Relaxed surfaces of Ag7Au11In2 (P-3m1)

Miller indices refer to the conventional cell with roughly a = 5.9 Å, c = 11.8 Å. A slab's termination, or an adsorbate's site, needn't be the most stable one. Unless it was free, the lattice is the bulk crystal's, which may come from another functional.

A (0001) slab (Ag7Au11In2), relaxed in RPBE:
20
Lattice="5.9864 0 0 -2.9932 5.1844 0 0 0 24.2228" pbc="T T F"
Au 1.486 0.858 7.223
Au 4.501 0.858 7.223
Au 0 3.456 7.234
Au 2.993 3.469 7.223
In 2.993 1.728 9.636
Ag 0 1.726 9.683
Ag -1.499 4.321 9.683
Ag 1.499 4.321 9.683
Ag 0 0 12.111
Au 2.993 0 12.111
Au -1.497 2.592 12.111
Au 1.497 2.592 12.111
Ag 1.495 0.863 14.54
Ag 4.492 0.863 14.54
Ag 2.993 3.459 14.54
In 0 3.456 14.587
Au 0 1.715 17
Au 2.993 1.728 16.988
Au -1.508 4.327 17
Au 1.508 4.327 17

A (0001) slab with OH added as an adsorbate (Ag7Au11HIn2O), relaxed in RPBE with the first 12 atoms held:
22
Lattice="5.9864 0 0 -2.9932 5.1844 0 0 0 24.2228" pbc="T T F"
Au 1.486 0.858 5.973
Au 4.501 0.858 5.973
Au 0 3.456 5.984
Au 2.993 3.469 5.973
Ag 0 1.726 8.433
In 2.993 1.728 8.386
Ag -1.499 4.321 8.433
Ag 1.499 4.321 8.433
Ag 0 0 10.861
Au 2.993 0 10.861
Au -1.497 2.592 10.861
Au 1.497 2.592 10.861
Ag 4.498 0.851 13.246
Ag 2.987 3.467 13.246
Ag 1.486 0.855 13.288
In -0.049 3.424 13.386
Au 3.076 1.775 15.596
Au 1.509 4.325 15.607
Au 0.048 1.784 15.769
Au -1.421 4.33 15.768
O 0.589 0.336 17.512
H 1.303 0.749 18.031

A (0001) slab with OH added as an adsorbate (Ag7Au11HIn2O), relaxed in RPBE with the first 12 atoms held:
22
Lattice="5.9864 0 0 -2.9932 5.1844 0 0 0 24.2228" pbc="T T F"
Au 1.486 0.858 5.973
Au 4.501 0.858 5.973
Au 0 3.456 5.984
Au 2.993 3.469 5.973
Ag 0 1.726 8.433
In 2.993 1.728 8.386
Ag -1.499 4.321 8.433
Ag 1.499 4.321 8.433
Ag 0 0 10.861
Au 2.993 0 10.861
Au -1.497 2.592 10.861
Au 1.497 2.592 10.861
Ag 1.483 0.855 13.265
Ag 4.506 0.855 13.265
Ag 2.994 3.473 13.265
In 0 3.457 13.37
Au 2.996 1.727 15.587
Au 0.002 1.794 15.701
Au -1.437 4.286 15.705
Au 1.44 4.285 15.701
O -2.988 5.181 17.284
H -2.977 5.175 18.258

A (0001) slab with OH added as an adsorbate (Ag7Au11HIn2O), relaxed in RPBE with the first 12 atoms held:
22
Lattice="5.9864 0 0 -2.9932 5.1844 0 0 0 24.2228" pbc="T T F"
Au 1.486 0.858 5.973
Au 4.501 0.858 5.973
Au 0 3.456 5.984
Au 2.993 3.469 5.973
Ag 0 1.726 8.433
In 2.993 1.728 8.386
Ag -1.499 4.321 8.433
Ag 1.499 4.321 8.433
Ag 0 0 10.861
Au 2.993 0 10.861
Au -1.497 2.592 10.861
Au 1.497 2.592 10.861
Ag 1.524 0.878 13.307
Ag 4.462 0.878 13.307
Ag 2.993 3.412 13.302
In 0 3.454 13.297
Au 0 1.725 15.679
Au -1.496 4.307 15.666
Au 1.496 4.307 15.666
Au 2.993 1.736 15.843
O 2.993 1.426 17.929
H 2.993 2.302 18.356
